Relaxed structures from a DFT study of the 180° domain wall on (100) in tetragonal PbTi0.583Zr0.417O3

They can include metastable forms and reference structures, such as a clean host or a free molecule. Learned potentials proposed many of the starting structures, and made any amorphous part.

The alloy with the wall at one place (O108Pb36Ti21Zr15), relaxed in r2SCAN+rVV10:
180
Lattice="8.4273 0 -0.0041 0 7.9621 -0.0006 -0.0174 -0.0026 35.8862" pbc="T T T"
Pb 8.281 0.358 0.043
O 6.329 0.069 1.793
O 4.305 2.04 1.897
O 4.188 5.826 1.927
O 0.089 6.008 1.885
Ti 1.955 6.039 1.899
Zr 6.206 6.012 1.942
O 8.425 1.834 1.98
Zr 2.038 2.03 1.995
Ti 6.155 2.074 2.003
O 6.489 3.904 2.028
O 2.088 4.057 2.112
O 2.245 7.876 2.062
Pb 8.17 0.168 3.941
O 6.414 1.871 3.898
Pb 8.178 4.106 3.938
O 6.559 6.013 3.948
Pb 3.75 4.172 3.995
O 2.203 5.978 3.986
O 2.214 1.902 4.088
Pb 3.732 7.93 4.066
O 6.602 3.976 5.918
O 4.183 5.932 5.902
O 0.125 5.962 5.916
O 0.123 1.949 5.964
Ti 1.919 2.045 5.997
Zr 6.121 2.009 5.969
O 2.166 3.956 5.951
Ti 1.894 6.01 5.961
Zr 6.159 5.986 5.977
O 2.204 7.941 6.011
O 6.569 0.019 6.073
O 4.161 1.963 6.072
Pb 3.746 0.118 7.924
Pb 3.741 3.974 7.941
O 2.183 5.915 7.875
Pb 8.089 0.12 8.025
O 2.189 1.989 7.995
O 6.553 5.897 7.986
O 6.512 2.026 8.068
Pb 8.09 3.976 8.056
O 2.256 0.091 9.949
O 4.188 5.939 9.899
Zr 1.96 5.988 9.95
O 6.48 0.087 10.004
O 0.131 1.994 10.02
Ti 1.886 2.002 10.011
O 4.342 1.992 9.984
Ti 6.107 2.006 10.003
O 2.26 3.894 9.967
O 8.412 5.939 10.035
Zr 6.156 5.985 10.001
O 6.477 3.899 10.053
Pb 3.844 0.1 11.973
Pb 7.981 0.053 12.035
O 2.272 1.982 11.976
O 6.436 1.975 12.005
Pb 3.845 3.945 11.954
Pb 7.981 3.992 12.032
O 2.35 5.969 11.968
O 6.412 5.959 12.063
O 6.433 0.016 13.944
O 0.131 1.979 13.943
Ti 1.899 2.009 13.949
O 2.295 3.899 13.948
O 8.4 5.96 13.934
O 2.295 0.09 13.961
O 4.327 1.969 13.989
Ti 6.094 2.014 13.956
O 6.406 3.95 13.974
Zr 1.922 5.982 13.969
O 4.335 5.977 13.993
Ti 6.115 6.002 13.978
Pb 7.967 0.103 15.887
Pb 3.863 0.166 15.922
O 6.466 1.935 15.878
O 2.245 1.989 15.943
Pb 7.952 3.967 15.911
O 6.451 5.99 15.88
Pb 3.867 3.955 15.966
O 2.328 5.943 15.973
O 6.334 3.892 17.705
O 6.449 0.089 17.874
O 4.292 1.931 17.924
O 0.105 2.012 17.946
Ti 1.896 2.066 17.893
O 2.175 0.098 17.975
Ti 6.098 2.036 17.952
O 2.241 3.899 17.956
Zr 2.023 6.031 17.979
Zr 6.23 6.022 17.965
O 8.411 5.844 18.064
O 4.192 5.942 18.132
O 6.287 2.029 19.836
Pb 0.123 0.402 19.931
Pb 4.008 0.361 19.951
O 2.033 1.892 19.957
Pb 0.066 4.268 19.986
Pb 4.112 4.267 20.025
O 6.284 5.645 19.984
O 2.028 5.814 20.076
O 5.953 0.009 21.874
O 8.392 1.893 21.884
O 3.994 1.996 21.852
Zr 6.368 2.022 21.917
Ti 2.16 2.107 21.974
O 1.952 3.927 22.041
O 3.998 5.882 21.958
O 8.408 5.909 21.956
Zr 6.405 6.02 21.989
Ti 2.157 6.084 21.988
O 2.013 7.923 21.971
O 6.048 3.989 22.195
O 1.948 1.932 23.941
Pb 4.414 0.037 23.977
Pb 0.385 0.095 23.985
O 6.018 1.831 23.957
Pb 0.369 4.084 23.967
Pb 4.408 4.131 23.979
O 1.903 5.943 23.962
O 5.992 6.073 24.05
O 8.376 1.945 25.913
Ti 2.2 2.034 25.929
Zr 6.408 2.011 25.946
O 1.9 3.962 25.899
O 6.049 4.052 25.878
Ti 2.206 6.014 25.929
Ti 6.446 5.995 25.933
O 8.218 5.964 25.857
O 1.902 7.951 25.913
O 3.99 1.973 25.972
O 3.957 5.968 25.953
O 6.045 7.902 26.067
O 1.835 5.946 27.817
Pb 0.331 0.092 27.859
Pb 4.48 0.066 27.922
O 1.887 1.98 27.878
Pb 0.335 3.974 27.88
Pb 4.48 4.025 27.917
O 6.095 5.879 27.851
O 6.024 2.046 28.006
O 1.861 0.08 29.849
O 1.845 3.908 29.828
O 6.055 0.073 29.879
Ti 2.222 2.008 29.874
O 3.979 2.001 29.933
Ti 6.433 2.002 29.924
O 8.192 1.968 29.86
O 4.139 5.914 29.877
Zr 2.157 5.992 29.908
Zr 6.379 5.988 29.889
O 8.357 5.951 29.931
O 6.084 3.905 30.01
O 1.813 1.992 31.782
Pb 0.257 0.104 31.882
Pb 4.555 0.104 31.942
O 6.112 1.901 31.9
Pb 0.268 4.048 31.881
Pb 4.542 4.017 31.895
O 1.883 5.926 31.956
O 6.057 5.991 31.971
Zr 2.165 2.025 33.85
O 8.229 1.963 33.841
O 6.174 3.954 33.757
O 1.896 7.896 33.785
O 4.172 1.938 33.897
Ti 6.39 2.123 33.871
O 1.833 4.053 33.856
O 3.996 5.931 33.935
O 8.223 5.938 33.916
Ti 2.201 6.042 33.88
Ti 6.434 6.056 33.865
O 6.136 7.921 33.92
Pb 4.454 0.279 35.794
O 6.289 1.955 35.813
Pb 0.083 4.275 35.753
Pb 4.198 4.31 35.832
O 6.18 5.78 35.752
O 1.949 1.928 35.856
O 2.029 5.851 35.87

The alloy with the wall at one place (O108Pb36Ti21Zr15), relaxed in r2SCAN+rVV10:
180
Lattice="8.4273 0 0.0005 0 7.9621 -0.0081 0.0026 -0.0364 35.9456" pbc="T T T"
Pb 8.404 4.263 0.042
O 6.193 5.65 0.05
O 2.024 1.913 0.07
O 2.03 5.823 0.154
O 4.103 1.883 2.009
O 0.072 1.985 1.97
Zr 6.119 2.008 1.966
Ti 1.912 2.089 1.99
Zr 6.078 6.001 2.049
Ti 1.925 6.067 2.043
O 6.539 7.956 1.969
O 2.113 3.918 2.143
O 0.074 5.857 2.061
O 4.079 5.896 2.067
O 2.041 7.912 2.1
O 6.438 3.976 2.269
Pb 8.111 0.043 3.934
Pb 3.695 0.096 3.976
O 6.484 1.83 4.024
Pb 3.708 4.06 3.979
Pb 8.126 4.123 3.962
O 2.135 1.926 4.054
O 2.173 5.919 4.056
O 6.514 6.043 4.123
O 4.154 1.938 6.033
Ti 1.898 2.016 5.971
Zr 6.127 1.995 6.001
O 2.19 3.944 6.013
O 6.485 4.038 6.006
O 4.31 5.943 5.968
Ti 1.895 6.003 5.986
Ti 6.082 5.983 5.989
O 2.198 7.937 6.014
O 0.103 1.946 6.078
O 0.142 5.962 6.056
O 6.467 7.889 6.143
Pb 8.08 0.033 7.9
Pb 3.79 0.08 7.863
Pb 3.775 3.952 7.883
Pb 8.076 4.025 7.897
O 2.273 5.929 7.904
O 6.468 5.897 7.935
O 2.227 1.961 7.985
O 6.515 2 8.089
Ti 1.901 1.991 9.93
O 2.274 0.064 9.976
O 4.387 1.949 9.989
O 0.145 1.99 10.04
Ti 6.151 1.99 9.974
O 2.299 3.891 9.951
O 8.427 5.894 10.008
Zr 1.981 5.975 9.969
Zr 6.192 5.97 9.955
O 6.504 0.058 10.051
O 6.476 3.89 10.088
O 4.21 5.944 10.053
Pb 3.901 0.092 11.857
O 2.335 1.979 11.871
Pb 3.883 4.007 11.868
Pb 8.056 3.999 11.905
Pb 8.032 0.082 11.956
O 6.49 1.949 12.015
O 2.27 5.909 12.044
O 6.517 5.915 12.063
Zr 2.016 1.998 13.922
Ti 6.212 2.088 13.931
Ti 1.999 6.023 13.939
Ti 6.143 6.034 13.93
O 2.284 7.878 13.907
O 6.472 7.91 13.943
O 0.01 1.922 14.035
O 4.381 1.959 13.967
O 6.465 3.939 13.982
O 2.331 4.032 13.979
O 0.196 5.923 14.035
O 4.364 5.918 14.02
Pb 8.15 0.168 15.759
Pb 4.074 4.202 15.792
Pb 8.32 4.231 15.765
O 6.49 5.888 15.84
O 6.338 1.815 15.927
O 2.295 1.918 15.945
Pb 4.317 0.333 15.982
O 2.2 5.84 15.978
Ti 2.231 5.982 17.844
O 6.25 0.023 17.947
Ti 6.508 2.024 17.944
O 8.345 1.989 17.891
O 6.156 3.86 17.88
Zr 6.476 5.963 17.919
O 4.188 1.815 17.983
Zr 2.12 1.982 17.96
O 0.058 5.81 17.959
O 4.123 5.926 17.953
O 2.14 4.012 18.142
O 2.013 7.832 18.069
Pb 4.474 0.12 19.743
Pb 4.42 4.047 19.725
O 6.205 1.962 19.872
O 6.14 5.809 19.931
Pb 0.439 4.149 19.969
O 1.99 5.936 20.019
Pb 0.489 7.853 20.042
O 2.017 1.862 20.081
Zr 6.487 1.956 21.912
O 4.082 5.878 21.943
O 8.427 5.912 21.927
O 4.074 1.945 22.031
Ti 2.284 1.988 21.966
O 2 3.908 21.976
Ti 2.317 5.946 21.951
Zr 6.442 5.934 21.954
O 2.012 7.899 22.024
O 6.033 7.933 21.991
O 0.026 1.893 22.07
O 6.089 3.922 22.134
Pb 4.504 0.042 23.913
Pb 0.423 0.055 23.859
Pb 0.426 3.921 23.869
Pb 4.516 3.908 23.95
O 2 5.869 23.883
O 1.983 1.943 24.011
O 6.029 5.976 23.991
O 6.108 1.877 24.074
Zr 2.202 5.934 25.942
O 8.391 5.877 25.932
O 1.884 0.04 25.986
Ti 2.282 1.949 25.966
O 4.037 1.92 26.04
Ti 6.465 1.947 25.961
O 8.237 1.95 26.02
O 1.909 3.842 26.005
O 6.101 3.846 26.017
Zr 6.414 5.934 25.989
O 6.139 0.035 26.134
O 4.172 5.918 26.103
Pb 0.283 0.055 27.869
Pb 0.281 3.9 27.857
Pb 4.571 0.021 27.969
O 1.88 1.929 27.991
O 6.119 1.977 28.032
Pb 4.578 3.945 27.975
O 1.786 5.919 27.972
O 6.172 5.843 28.079
Ti 2.219 1.959 29.902
Ti 6.438 1.971 29.937
O 6.116 7.923 29.938
O 1.827 0.041 29.999
O 3.99 1.939 29.97
O 8.213 1.915 30.022
O 1.814 3.85 29.985
Zr 2.205 5.933 29.958
O 4.154 5.894 29.953
Ti 6.414 5.957 29.972
O 6.154 3.895 30.053
O 8.206 5.929 30.051
Pb 0.199 0.093 31.795
Pb 0.198 3.928 31.826
Pb 4.553 0.053 31.854
O 6.069 1.855 31.911
Pb 4.573 3.909 31.885
O 6.073 5.96 31.9
O 1.847 1.939 31.964
O 1.778 5.894 31.978
O 6.179 3.837 33.732
Ti 2.138 2.019 33.839
O 6.021 0.036 33.94
Ti 6.429 1.984 33.938
O 8.233 1.859 33.981
O 3.943 1.971 33.971
O 1.828 3.848 34.024
Zr 2.042 5.97 33.974
Zr 6.275 5.97 33.97
O 1.932 0.043 34.063
O 4.088 5.79 34.097
O 8.313 5.923 34.18
Pb 4.008 0.389 35.791
O 6.171 2.01 35.841
Pb 0.096 0.312 35.884
Pb 4.021 4.206 35.916

The alloy with the wall at one place (O108Pb36Ti21Zr15), relaxed in r2SCAN+rVV10:
180
Lattice="8.4273 0 0 0 7.9621 0 0.0049 -0.0729 35.9456" pbc="T T T"
O 6.319 5.651 0.033
Pb 3.932 0.303 0.146
Pb 0.101 0.359 0.086
Pb 0.002 4.247 0.108
Pb 4.073 4.265 0.074
O 2.148 5.821 0.123
O 6.609 0.017 1.887
O 4.179 1.909 1.925
O 0.162 1.984 1.89
Zr 6.202 2.027 1.986
O 0.149 5.916 1.986
O 4.181 5.919 1.996
O 2.17 7.927 1.957
Ti 1.992 2.116 2.075
O 2.19 3.94 2.086
Zr 6.185 6.022 2.053
Ti 1.978 6.07 2.054
O 6.563 3.992 2.214
O 6.543 1.846 4.015
O 2.172 1.917 3.976
O 2.23 5.964 4.007
Pb 8.138 0.032 4.133
Pb 3.746 0.071 4.115
Pb 3.768 4.105 4.078
Pb 8.135 4.116 4.107
O 6.557 6.059 4.107
O 2.206 3.962 5.914
O 6.477 4.049 5.93
O 4.318 5.965 5.91
O 4.154 1.935 5.95
O 0.118 1.968 6.021
Ti 1.915 2.039 6.02
Zr 6.121 2.013 6.015
O 0.149 5.956 6.001
Ti 1.903 6.002 6.02
Ti 6.094 5.991 6.011
O 2.2 7.942 5.965
O 6.51 7.898 6.082
O 2.203 1.987 7.909
O 2.238 5.912 7.885
O 6.427 5.892 7.915
Pb 3.739 0.107 7.985
Pb 8.048 0.089 8.03
Pb 3.745 3.977 8.032
O 6.477 1.998 8.063
Pb 8.055 4.025 8.085
O 2.127 0.062 9.791
O 2.127 3.883 9.825
O 4.256 1.935 9.931
O 6.412 0.061 9.952
O 0.056 1.946 10.005
Ti 1.859 2.012 9.995
Ti 6.045 2.033 9.982
O 6.335 3.886 9.996
O 4.136 5.893 10.028
O 8.359 5.868 10.006
Zr 1.993 6.001 10.039
Zr 6.166 5.994 9.969
Pb 8.196 0.33 11.921
O 2.033 1.876 11.863
O 6.188 1.836 11.958
Pb 4.304 0.286 12.087
Pb 4.343 4.173 12.146
Pb 8.37 4.301 12.143
O 1.901 5.876 12.075
O 6.171 5.865 12.062
O 8.204 1.963 13.824
O 4.117 1.928 13.885
Zr 2.08 2.013 13.926
O 6.093 3.919 13.91
O 4.013 5.917 13.885
O 6.127 -0.026 13.951
Ti 6.364 2.072 14.011
O 1.837 4.045 14.004
O 8.151 5.915 13.996
Ti 2.218 6.011 13.981
Ti 6.353 6.085 13.992
O 1.878 7.87 14.029
O 6.13 1.974 15.89
O 6.006 5.889 15.863
Pb 4.49 0.142 16.019
O 1.753 1.945 15.955
Pb 4.5 3.953 16.011
Pb 0.266 4.123 16.005
O 1.864 5.939 15.96
Pb 0.284 7.888 15.985
O 4.096 1.93 17.832
O 6.079 0.052 17.851
O 6.035 3.886 17.883
O 8.33 5.92 17.908
Ti 2.195 5.96 17.941
O 3.988 5.95 17.894
Zr 6.373 5.964 17.928
Zr 2.135 1.978 17.983
Ti 6.417 1.979 17.993
O 8.201 1.977 17.99
O 1.879 4.032 17.967
O 1.844 7.865 17.952
O 6.049 1.948 19.875
O 1.915 5.947 19.927
O 5.969 5.937 19.922
Pb 4.416 0.021 19.998
O 1.908 1.924 20.046
Pb 4.421 3.97 19.99
Pb 0.369 4.056 20.047
Pb 0.375 7.887 20.057
O 1.925 -0.045 21.946
O 5.955 -0.025 21.916
O 1.934 3.935 21.912
O 5.954 3.94 21.904
O 3.989 5.935 21.869
O 8.365 5.92 21.857
Ti 2.223 5.952 21.948
O 3.993 1.941 21.957
O 8.369 1.941 22
Ti 2.207 1.977 21.992
Zr 6.411 1.961 21.978
Zr 6.393 5.941 21.972
O 1.942 5.9 23.842
Pb 0.385 0.05 23.942
O 1.91 1.954 23.945
O 6.058 1.938 24.049
Pb 0.385 3.897 23.953
O 6.008 5.922 23.965
Pb 4.454 0.046 24.106
Pb 4.452 3.901 24.126
O 1.894 0.041 25.877
O 1.878 3.845 25.9
Zr 2.159 5.932 25.944
O 8.374 5.913 25.855
O 6.068 0.035 25.998
Ti 2.227 1.948 26.03
O 3.991 1.948 25.965
Ti 6.467 1.947 26.009
O 8.229 1.933 25.953
O 6.084 3.847 25.984
O 4.143 5.894 25.982
Zr 6.411 5.93 25.994
O 1.874 1.924 27.941
Pb 0.291 0.038 28.039
O 6.132 1.937 27.978
Pb 0.294 3.88 28.029
O 1.799 5.915 27.952
O 6.151 5.887 28.043
Pb 4.58 -0.008 28.07
Pb 4.586 3.934 28.075
O 1.863 0.029 29.919
O 6.149 -0.046 29.903
O 4.025 1.917 29.925
O 8.254 1.913 29.944
O 1.868 3.835 29.896
O 6.167 3.89 29.949
O 4.173 5.9 29.915
O 8.245 5.911 29.945
Ti 2.253 1.946 29.986
Ti 6.484 1.952 29.958
Zr 2.221 5.919 29.972
Ti 6.465 5.938 29.974
Pb 4.619 0.041 31.919
O 1.927 1.922 31.92
O 6.122 1.867 31.851
Pb 4.624 3.899 31.94
O 6.136 5.931 31.863
Pb 0.302 0.119 32.014
O 1.844 5.864 31.966
Pb 0.284 3.868 32.065
O 6.264 3.821 33.68
O 1.993 0.023 33.92
O 6.166 0.018 33.85
O 4.093 1.949 33.918
O 8.286 1.867 33.861
Ti 2.313 1.98 33.945
O 1.938 3.817 33.926
Ti 6.475 1.959 33.973
O 4.184 5.76 34.047
Zr 6.356 5.948 33.965
Zr 2.143 5.951 33.979
O 8.399 5.841 34.088
O 6.382 1.988 35.844
O 2.141 1.821 35.927

The alloy with the wall at one place (O108Pb36Ti21Zr15), relaxed in r2SCAN+rVV10:
180
Lattice="8.4273 0 0 0 7.9621 0 0.0049 -0.0729 35.9456" pbc="T T T"
O 2.059 1.895 0.038
Pb 4.02 4.273 0.035
O 6.237 5.662 0.048
Pb 8.413 4.273 0.078
O 2.054 5.824 0.145
O 0.099 1.996 1.925
O 6.566 0.003 1.977
O 4.13 1.887 1.974
Zr 6.15 2.015 1.976
Ti 1.931 2.097 2.02
O 0.096 5.87 2.041
O 4.108 5.9 2.034
O 2.143 3.921 2.115
Zr 6.11 6.011 2.055
Ti 1.937 6.079 2.055
O 2.071 7.919 2.075
O 6.473 3.983 2.248
Pb 8.105 0.028 4.016
Pb 3.705 0.091 4.025
O 2.149 1.931 4.027
O 6.516 1.852 4.025
Pb 3.72 4.064 4.016
Pb 8.115 4.114 4.021
O 2.193 5.928 4.042
O 6.53 6.04 4.121
O 4.157 1.936 6.004
Ti 1.902 2.018 5.991
Zr 6.126 1.995 6.013
O 2.204 3.949 5.99
O 6.483 4.04 5.991
O 0.148 5.959 6.036
Ti 1.897 5.996 5.998
O 4.312 5.951 5.952
Ti 6.084 5.981 6.003
O 2.204 7.939 6.001
O 0.114 1.96 6.06
O 6.486 7.89 6.119
Pb 3.778 0.066 7.903
Pb 3.773 3.952 7.926
O 2.273 5.932 7.901
O 6.447 5.904 7.929
Pb 8.053 0.027 7.971
O 2.227 1.965 7.967
Pb 8.049 4.001 7.974
O 6.504 1.999 8.083
Ti 1.893 1.98 9.94
O 2.275 3.888 9.94
O 2.272 0.057 9.95
O 6.468 0.057 10.018
O 0.141 1.974 10.008
O 4.351 1.971 9.97
Ti 6.112 1.981 9.995
O 4.191 5.925 10.039
O 8.405 5.926 9.953
Zr 1.951 5.964 9.982
Zr 6.176 5.962 9.97
O 6.468 3.886 10.053
Pb 3.865 0.023 11.908
O 2.305 1.97 11.873
Pb 3.87 3.99 11.897
Pb 7.99 0.066 12.017
O 6.454 1.956 11.986
Pb 7.986 3.922 11.996
O 2.257 5.931 12.05
O 6.474 5.924 12.058
O 8.419 1.934 13.943
Zr 1.958 1.983 13.913
O 4.335 1.959 13.916
Ti 6.14 5.981 13.95
O 6.425 7.928 13.934
Ti 6.123 1.987 13.966
O 6.443 3.934 13.964
O 2.298 4.036 13.998
O 0.137 5.948 13.963
O 4.372 5.927 14.034
Ti 1.89 5.962 13.951
O 2.322 7.87 13.954
Pb 7.992 0.092 15.905
O 2.357 1.913 15.936
O 6.421 1.916 15.89
Pb 7.977 3.93 15.879
Pb 3.895 4.127 15.871
O 6.521 5.925 15.851
Pb 3.884 7.913 15.876
O 2.274 5.966 15.967
O 6.413 3.856 17.752
O 6.427 0.036 17.858
Zr 2.031 2.034 17.939
Ti 1.954 6.008 17.881
Zr 6.231 5.969 17.934
O 0.032 1.869 17.972
O 4.312 1.913 18.048
Ti 6.146 2.004 17.97
O 2.218 4.044 17.97
O 0.12 5.932 17.969
O 4.217 5.913 18.033
O 2.262 7.863 17.998
Pb 8.428 0.335 19.842
Pb 4.009 0.15 19.901
O 6.372 1.909 19.869
Pb 4.029 4.306 19.929
O 6.36 5.726 19.942
O 2.088 1.778 20.046
Pb 0.192 4.305 20.007
O 2.058 5.851 19.957
O 4.036 5.907 21.811
Zr 6.384 1.993 21.924
O 1.998 3.879 21.911
O 0.01 5.842 21.934
O 6.031 -0.021 22.025
O 4.048 1.922 21.985
O 8.404 1.863 21.973
Ti 2.225 2.048 21.983
Zr 6.413 5.967 21.966
Ti 2.197 6.058 21.956
O 2.033 7.888 22.059
O 6.057 3.951 22.178
Pb 0.353 0.17 23.898
Pb 0.385 3.99 23.928
O 2.026 5.8 23.862
Pb 4.477 0.077 23.97
O 1.929 1.958 23.983
Pb 4.482 3.973 24.018
O 5.962 5.979 23.998
O 6.092 1.87 24.08
O 8.372 5.861 25.836
O 1.857 0.048 25.939
Zr 2.174 5.956 25.942
O 4.003 1.931 26.019
O 8.22 1.942 25.987
Ti 2.25 1.964 25.993
Ti 6.447 1.958 25.977
O 1.878 3.849 25.996
O 6.08 3.854 25.992
Zr 6.4 5.947 25.998
O 6.105 0.039 26.115
O 4.145 5.905 26.095
Pb 0.273 0.079 27.942
Pb 0.278 3.902 27.916
Pb 4.567 0.031 28.011
O 1.858 1.921 27.977
O 6.111 1.977 28.019
Pb 4.572 3.96 28.013
O 1.745 5.93 27.961
O 6.178 5.843 28.069
O 6.114 -0.04 29.927
Ti 2.217 1.961 29.937
O 1.814 3.85 29.948
O 4.144 5.896 29.921
O 1.821 0.041 29.977
O 3.985 1.937 29.956
O 8.216 1.914 29.997
Ti 6.445 1.974 29.95
O 6.145 3.897 30.03
Zr 2.196 5.936 29.958
O 8.209 5.926 30.038
Ti 6.425 5.957 29.979
Pb 4.569 0.05 31.885
Pb 0.233 0.107 31.878
O 6.077 1.858 31.892
Pb 0.23 3.923 31.911
Pb 4.583 3.914 31.906
O 6.069 5.952 31.888
O 1.859 1.941 31.95
O 1.802 5.879 31.972
O 6.198 3.832 33.712
O 6.062 0.03 33.9
Ti 2.186 2.012 33.873
Ti 6.437 1.977 33.949
O 1.928 0.038 34.002
O 8.242 1.863 33.954
O 3.981 1.952 33.955
O 1.857 3.841 33.989
Zr 2.072 5.97 33.98
Zr 6.295 5.963 33.972
O 4.112 5.788 34.091
O 8.334 5.894 34.137
O 6.216 1.956 35.841
Pb 0.109 0.29 35.921
Pb 4.007 0.353 35.876

The alloy with the wall at one place (O108Pb36Ti21Zr15), relaxed in r2SCAN+rVV10:
180
Lattice="8.4273 0 0 0 7.9621 0 0.0049 -0.0729 35.9456" pbc="T T T"
Pb 4.022 4.262 0.007
O 2.038 1.902 0.056
Pb 8.402 4.27 0.069
O 6.205 5.666 0.055
O 2.042 5.816 0.151
O 0.078 1.99 1.945
O 6.548 -0.002 1.994
O 4.109 1.881 1.994
Zr 6.128 2.01 1.98
Ti 1.913 2.094 2.013
O 0.078 5.863 2.048
O 2.12 3.918 2.134
O 4.086 5.898 2.059
Zr 6.087 6.006 2.06
Ti 1.923 6.072 2.054
O 2.049 7.913 2.091
O 6.448 3.979 2.26
Pb 8.096 0.032 3.989
Pb 3.686 0.089 4.01
O 6.496 1.845 4.033
O 2.128 1.925 4.044
Pb 3.703 4.064 4.009
Pb 8.105 4.115 4.007
O 2.169 5.926 4.054
O 6.517 6.041 4.129
O 4.141 1.941 6.021
Ti 1.885 2.015 5.987
Zr 6.111 1.993 6.016
O 2.185 3.947 6.004
O 6.473 4.038 5.997
O 4.296 5.945 5.958
Ti 1.882 5.998 6.001
Ti 6.068 5.981 6.003
O 2.187 7.938 6.019
O 0.095 1.96 6.077
O 0.131 5.957 6.057
O 6.461 7.889 6.145
Pb 3.763 0.068 7.899
Pb 3.757 3.944 7.91
Pb 8.043 4.007 7.942
O 2.263 5.928 7.91
O 6.43 5.891 7.937
Pb 8.045 0.028 7.961
O 2.213 1.97 7.981
O 6.486 2.018 8.094
Ti 1.875 1.981 9.943
O 2.25 0.059 9.958
O 6.468 0.06 10.02
O 0.122 1.985 10.019
O 4.345 1.96 9.99
Ti 6.106 1.982 9.995
O 2.271 3.889 9.96
O 8.392 5.927 9.965
Zr 1.939 5.962 9.983
Zr 6.167 5.961 9.97
O 6.436 3.89 10.105
O 4.18 5.951 10.066
Pb 3.856 0.009 11.884
O 2.287 1.967 11.881
Pb 3.862 3.974 11.886
Pb 7.981 0.048 12.005
O 6.45 1.937 12.006
Pb 7.982 3.919 11.993
O 2.234 5.951 12.057
O 6.477 5.981 12.066
Zr 1.955 1.977 13.916
O 4.328 1.974 13.917
O 6.434 3.951 13.935
Ti 6.119 5.968 13.948
O 6.421 -0.015 13.995
Ti 6.112 1.982 13.957
O 8.413 1.963 13.978
O 2.292 4.035 13.997
O 4.358 5.94 14.014
O 0.134 5.951 13.989
Ti 1.889 5.958 13.954
O 2.299 7.873 13.997
Pb 8.002 0.071 15.877
O 2.363 1.965 15.946
O 6.405 2.005 15.92
Pb 7.996 3.914 15.851
Pb 3.869 4.068 15.871
O 6.496 5.899 15.856
Pb 3.858 7.886 15.891
O 2.283 5.943 15.972
O 6.464 0.049 17.842
O 0.03 1.919 17.925
Ti 6.121 1.976 17.933
O 6.507 3.887 17.948
O 0.14 5.975 17.893
Ti 1.925 5.966 17.881
Zr 6.18 5.961 17.904
Zr 1.987 1.987 17.956
O 4.337 1.971 18.003
O 2.235 4.039 18.024
O 4.22 5.907 18.022
O 2.301 7.866 17.979
Pb 8.118 0.106 19.829
O 6.488 1.887 19.865
Pb 8.107 3.965 19.85
Pb 3.801 4.16 19.918
O 6.615 5.993 19.905
Pb 3.77 7.912 19.935
O 2.203 5.968 19.976
O 2.236 1.857 20.052
O 6.598 3.95 21.759
Ti 1.998 2.091 21.941
O 2.156 3.915 21.889
O 4.204 5.859 21.928
Ti 1.95 6.032 21.928
Zr 6.22 5.982 21.946
O 6.572 -0.004 21.995
O 0.156 1.915 22.018
Zr 6.18 1.996 21.959
O 2.203 7.883 22.041
O 4.172 1.901 22.087
O 0.137 5.92 22.075
Pb 0.092 0.326 23.895
Pb 3.929 0.278 23.866
Pb 0.008 4.206 23.906
Pb 4.082 4.232 23.919
O 2.179 5.769 23.863
O 2.093 1.863 23.99
O 6.273 5.615 23.956
O 6.366 1.985 24.051
O 8.378 5.871 25.796
Ti 6.456 1.981 25.935
O 4.162 5.781 25.913
Zr 2.123 5.978 25.95
O 1.963 0.046 25.977
O 8.263 1.884 26.042
Ti 2.271 2.007 25.994
O 4.051 1.97 25.982
O 1.899 3.845 26.006
Zr 6.336 5.974 25.975
O 6.138 0.039 26.075
O 6.234 3.836 26.205
Pb 0.265 0.131 27.926
Pb 0.257 3.895 27.891
Pb 4.59 0.062 28.012
O 1.888 1.929 27.993
Pb 4.602 3.926 27.987
O 1.778 5.896 27.963
O 6.091 1.894 28.058
O 6.137 5.912 28.062
Ti 2.219 1.96 29.938
O 1.822 0.037 29.991
O 6.102 -0.047 29.982
O 3.988 1.925 29.978
O 8.217 1.9 29.985
Ti 6.44 1.968 29.961
O 1.812 3.845 29.99
O 6.148 3.891 29.998
Zr 2.199 5.931 29.957
O 4.144 5.891 29.965
O 8.199 5.921 30.02
Ti 6.413 5.958 29.971
Pb 4.559 0.048 31.881
Pb 0.223 0.09 31.85
O 6.076 1.875 31.909
Pb 0.221 3.93 31.886
Pb 4.578 3.921 31.9
O 6.084 5.919 31.896
O 1.844 1.93 31.963
O 1.768 5.892 31.976
O 6.176 3.83 33.752
O 6.046 0.029 33.905
Ti 2.158 2.011 33.867
O 1.917 0.037 34.032
O 8.234 1.863 33.98
O 3.956 1.954 33.969
Ti 6.431 1.979 33.952
O 1.839 3.843 33.995
Zr 2.054 5.969 33.983
Zr 6.284 5.964 33.974
O 4.096 5.784 34.086
O 8.32 5.899 34.165
O 6.185 1.943 35.85
Pb 0.094 0.284 35.916
Pb 4.002 0.358 35.851
